Relaxed surfaces of Ti2Cr3Si (P63/mmc)

Miller indices refer to the conventional cell with roughly a = 4.8 Å, c = 8.1 Å. A slab's termination, or an adsorbate's site, needn't be the most stable one. Unless it was free, the lattice is the bulk crystal's, which may come from another functional.

A (0001) slab (12 Cr, 4 Si and 8 Ti atoms), relaxed in r2SCAN with the first 12 atoms held:
24
Lattice="4.7717 0 0 -2.3858 4.1324 0 0 0 29.2671" pbc="T T F"
Ti 2.386 1.377 6.316
Si 0 0 6.519
Ti 0 2.755 7.236
Cr 1.232 0.712 8.62
Cr 3.539 0.712 8.62
Cr 2.386 2.709 8.62
Ti 0 2.755 10.118
Si 0 0 10.622
Ti 2.386 1.377 11.125
Cr 0 1.43 12.631
Cr -1.148 3.417 12.631
Cr 1.148 3.417 12.631
Ti 2.386 1.377 14.136
Si 0 0 14.634
Ti 0 2.755 15.149
Cr 1.236 0.713 16.647
Cr 3.536 0.713 16.647
Cr 2.386 2.706 16.647
Ti 0 2.755 18.163
Si 0 0 18.67
Ti 2.386 1.377 19.198
Cr 0 1.444 20.627
Cr -1.135 3.41 20.627
Cr 1.135 3.41 20.627

A (0001) slab with OH added as an adsorbate (36 Cr, 1 H, 1 O, 12 Si and 24 Ti atoms), relaxed in r2SCAN with the first 36 atoms held:
74
Lattice="0 8.2647 0 -7.1575 4.1324 0 0 0 29.2671" pbc="T T F"
Ti -2.386 1.377 6.316
Ti -4.772 5.51 6.316
Ti 0 5.51 6.316
Si 0 0 6.519
Si -2.386 4.132 6.519
Si -4.772 8.265 6.519
Ti -4.772 2.755 7.236
Ti 0 2.755 7.236
Ti -2.386 6.887 7.236
Cr -1.232 0.712 8.62
Cr -2.386 2.709 8.62
Cr -5.925 4.844 8.62
Cr -3.618 4.844 8.62
Cr -1.153 4.844 8.62
Cr -4.772 6.842 8.62
Cr 0 6.842 8.62
Cr -6.004 8.976 8.62
Cr -3.539 8.976 8.62
Ti -4.772 2.755 10.118
Ti 0 2.755 10.118
Ti -2.386 6.887 10.118
Si 0 0 10.622
Si -2.386 4.132 10.622
Si -4.772 8.265 10.622
Ti -2.386 1.377 11.125
Ti -4.772 5.51 11.125
Ti 0 5.51 11.125
Cr 0 1.43 12.631
Cr -5.919 3.417 12.631
Cr -3.624 3.417 12.631
Cr -1.148 3.417 12.631
Cr -2.386 5.562 12.631
Cr -6.01 7.55 12.631
Cr -3.533 7.55 12.631
Cr -1.238 7.55 12.631
Cr -4.772 9.695 12.631
Ti -2.385 1.377 14.135
Ti -4.772 5.51 14.135
Ti 0 5.51 14.135
Si 0 0 14.635
Si -2.386 4.132 14.631
Si -4.772 8.265 14.631
Ti -4.772 2.755 15.147
Ti 0 2.755 15.147
Ti -2.386 6.887 15.147
Cr -2.385 2.704 16.643
Cr -3.624 4.846 16.643
Cr -1.149 4.847 16.643
Cr -4.773 6.836 16.643
Cr -6.009 8.98 16.643
Cr -3.534 8.978 16.643
Cr -1.229 0.709 16.656
Cr -5.929 4.842 16.656
Cr 0 6.845 16.656
Ti -4.766 2.751 18.149
Ti 0 2.761 18.149
Ti -2.392 6.884 18.149
Si 0 0 18.707
Si -2.386 4.132 18.656
Si -4.772 8.264 18.656
Ti -2.381 1.374 19.202
Ti -4.778 5.506 19.202
Ti 0 5.516 19.202
Cr -0.002 1.532 20.649
Cr -5.83 3.366 20.649
Cr -3.611 3.413 20.627
Cr -1.151 3.429 20.627
Cr -2.396 5.552 20.627
Cr -3.547 7.546 20.627
Cr -1.327 7.497 20.648
Cr -6.006 7.563 20.627
Cr -4.763 9.684 20.627
O -0.001 8.264 21.948
H -0.001 8.263 22.909

A (0001) slab with OH added as an adsorbate (36 Cr, 1 H, 1 O, 12 Si and 24 Ti atoms), relaxed in r2SCAN with the first 36 atoms held:
74
Lattice="0 8.2647 0 -7.1575 4.1324 0 0 0 29.2671" pbc="T T F"
Ti -2.386 1.377 6.316
Ti -4.772 5.51 6.316
Ti 0 5.51 6.316
Si 0 0 6.519
Si -2.386 4.132 6.519
Si -4.772 8.265 6.519
Ti -4.772 2.755 7.236
Ti 0 2.755 7.236
Ti -2.386 6.887 7.236
Cr -1.232 0.712 8.62
Cr -2.386 2.709 8.62
Cr -5.925 4.844 8.62
Cr -3.618 4.844 8.62
Cr -1.153 4.844 8.62
Cr -4.772 6.842 8.62
Cr 0 6.842 8.62
Cr -6.004 8.976 8.62
Cr -3.539 8.976 8.62
Ti -4.772 2.755 10.118
Ti 0 2.755 10.118
Ti -2.386 6.887 10.118
Si 0 0 10.622
Si -2.386 4.132 10.622
Si -4.772 8.265 10.622
Ti -2.386 1.377 11.125
Ti -4.772 5.51 11.125
Ti 0 5.51 11.125
Cr 0 1.43 12.631
Cr -5.919 3.417 12.631
Cr -3.624 3.417 12.631
Cr -1.148 3.417 12.631
Cr -2.386 5.562 12.631
Cr -6.01 7.55 12.631
Cr -3.533 7.55 12.631
Cr -1.238 7.55 12.631
Cr -4.772 9.695 12.631
Ti -2.386 1.377 14.134
Ti -4.772 5.509 14.134
Ti 0 5.51 14.134
Si 0 0 14.634
Si -2.386 4.132 14.634
Si -4.772 8.264 14.634
Ti 0 2.755 15.147
Ti -2.386 6.887 15.147
Ti -4.772 2.755 15.158
Cr -1.24 0.716 16.641
Cr -2.391 2.705 16.649
Cr -5.92 4.842 16.649
Cr -3.624 4.841 16.649
Cr -1.146 4.848 16.641
Cr -4.772 6.832 16.641
Cr -6.005 8.982 16.649
Cr -3.538 8.982 16.649
Cr -7.153 10.97 16.649
Ti 0 2.754 18.152
Ti -2.386 6.887 18.153
Ti -4.772 11.019 18.205
Si -0.014 0.007 18.655
Si -2.373 4.139 18.655
Si -4.772 8.249 18.655
Ti -4.772 5.494 19.216
Ti -7.145 9.649 19.216
Ti -2.4 9.649 19.217
Cr -0.016 1.434 20.622
Cr -1.137 3.428 20.623
Cr -2.37 5.564 20.623
Cr -6.005 7.535 20.623
Cr -3.538 7.532 20.622
Cr -1.249 7.561 20.623
Cr -3.527 3.474 20.667
Cr -4.772 9.58 20.667
Cr -6.02 11.738 20.667
O -4.773 11.019 22.008
H -4.773 11.018 22.971
